Relaxed structures: F-43m TiPtSn(110) on F-43m BP(110)

1 cell of TiPtSn(110) on 2 of BP(110), with [1-10] along [001]; the film is strained by +3.6% and +3.6% in the plane and −3.2% along its normal. The learned potential PET-MAD placed the film on the substrate, for up to three pairs of terminations. DFT then relaxed up to 6 Å on each side of the interface, with the rest of the substrate held and the rest of the film rigid, and the same atoms of each slab alone.

The interface (28 B, 28 P, 11 Pt, 11 Sn and 11 Ti atoms), relaxed in r2SCAN+rVV10:
89
Lattice="0 4.527 0 -6.4021 0 0 0 0 57.6" pbc="T T F"
P -3.201 1.087 6.753
P 0 1.087 6.753
B -4.801 2.029 7.224
B -1.599 2.029 7.224
B -3.201 0.004 8.471
B 0 0.004 8.471
P -4.801 3.427 8.494
P -1.6 3.427 8.494
P -6.401 1.128 10.092
P -3.2 1.128 10.092
B -4.801 2.262 10.105
B -1.599 2.262 10.105
B -3.201 0 11.698
B 0 0 11.698
P -4.802 3.395 11.698
P -1.601 3.395 11.698
P -3.201 1.132 13.299
P 0 1.132 13.299
B -4.802 2.264 13.299
B -1.601 2.264 13.299
B -3.201 0 14.899
B 0 0 14.899
P -4.802 3.395 14.899
P -1.601 3.395 14.899
P -3.201 1.132 16.5
P 0 1.132 16.5
B -4.802 2.264 16.5
B -1.601 2.264 16.5
B -3.201 0 18.1
B 0 0 18.1
P -4.802 3.395 18.1
P -1.601 3.395 18.1
P -3.201 1.132 19.701
P 0 1.132 19.701
B -4.802 2.264 19.701
B -1.601 2.264 19.701
B -3.201 0 21.301
B 0 0 21.301
P -4.802 3.395 21.301
P -1.601 3.395 21.301
P -3.202 1.13 22.913
P 0 1.131 22.9
B -4.799 2.261 22.902
B -1.604 2.264 22.9
B -3.201 0.002 24.531
P -4.798 3.392 24.505
P -1.604 3.396 24.498
B -0.001 4.518 24.493
P -0.029 1.127 26.083
B -4.809 2.223 26.104
B -1.59 2.272 26.086
P -3.186 1.14 26.158
P -4.816 3.488 27.568
B -0.022 0.019 27.668
B -3.144 4.487 27.74
P -1.594 3.322 27.753
Ti -2.393 1.458 29.519
Sn -5.682 1.19 29.643
Pt -4.073 3.46 29.768
Pt -0.872 1.337 31.772
Ti -5.646 3.541 31.785
Sn -2.371 3.611 31.79
Sn -5.587 1.306 33.883
Ti -2.461 1.319 33.884
Pt -4.056 3.573 33.896
Pt -0.852 1.313 35.999
Ti -5.654 3.576 35.998
Sn -2.386 3.576 35.998
Sn -5.587 1.312 38.111
Ti -2.453 1.313 38.112
Pt -4.053 3.577 38.113
Pt -0.852 1.313 40.226
Ti -5.654 3.576 40.225
Sn -2.386 3.576 40.225
Sn -5.587 1.312 42.338
Ti -2.453 1.313 42.339
Pt -4.053 3.577 42.339
Pt -0.852 1.313 44.453
Ti -5.654 3.576 44.452
Sn -2.386 3.576 44.451
Ti -2.46 1.316 46.535
Pt -4.057 3.577 46.549
Sn -5.592 1.313 46.567
Sn -2.36 3.581 48.61
Pt -0.88 1.318 48.67
Ti -5.677 3.582 48.688
Ti -2.643 1.322 50.59
Pt -4.099 3.586 50.597
Sn -5.643 1.323 50.867

The strained slab of F-43m TiPtSn(110) alone (11 Pt, 11 Sn and 11 Ti atoms), relaxed in r2SCAN+rVV10:
33
Lattice="0 4.527 0 -6.4021 0 0 0 0 34.56" pbc="T T F"
Sn -5.717 1.141 6.591
Ti -2.631 1.141 6.878
Pt -4.088 3.405 6.915
Pt -0.933 1.141 8.831
Ti -5.723 3.404 8.794
Sn -2.391 3.404 8.898
Sn -5.633 1.14 10.93
Ti -2.528 1.14 10.957
Pt -4.106 3.403 10.963
Pt -0.899 1.14 13.054
Ti -5.701 3.402 13.053
Sn -2.433 3.402 13.053
Sn -5.634 1.139 15.166
Ti -2.5 1.139 15.167
Pt -4.1 3.403 15.168
Pt -0.899 1.14 17.281
Ti -5.701 3.402 17.28
Sn -2.433 3.402 17.28
Sn -5.634 1.139 19.393
Ti -2.5 1.139 19.393
Pt -4.1 3.403 19.394
Pt -0.899 1.14 21.508
Ti -5.701 3.402 21.507
Sn -2.433 3.402 21.506
Sn -5.639 1.14 23.621
Ti -2.507 1.142 23.59
Pt -4.104 3.403 23.604
Pt -0.927 1.144 25.724
Ti -5.724 3.408 25.743
Sn -2.407 3.408 25.665
Ti -2.69 1.149 27.645
Pt -4.146 3.412 27.652
Sn -5.689 1.149 27.922
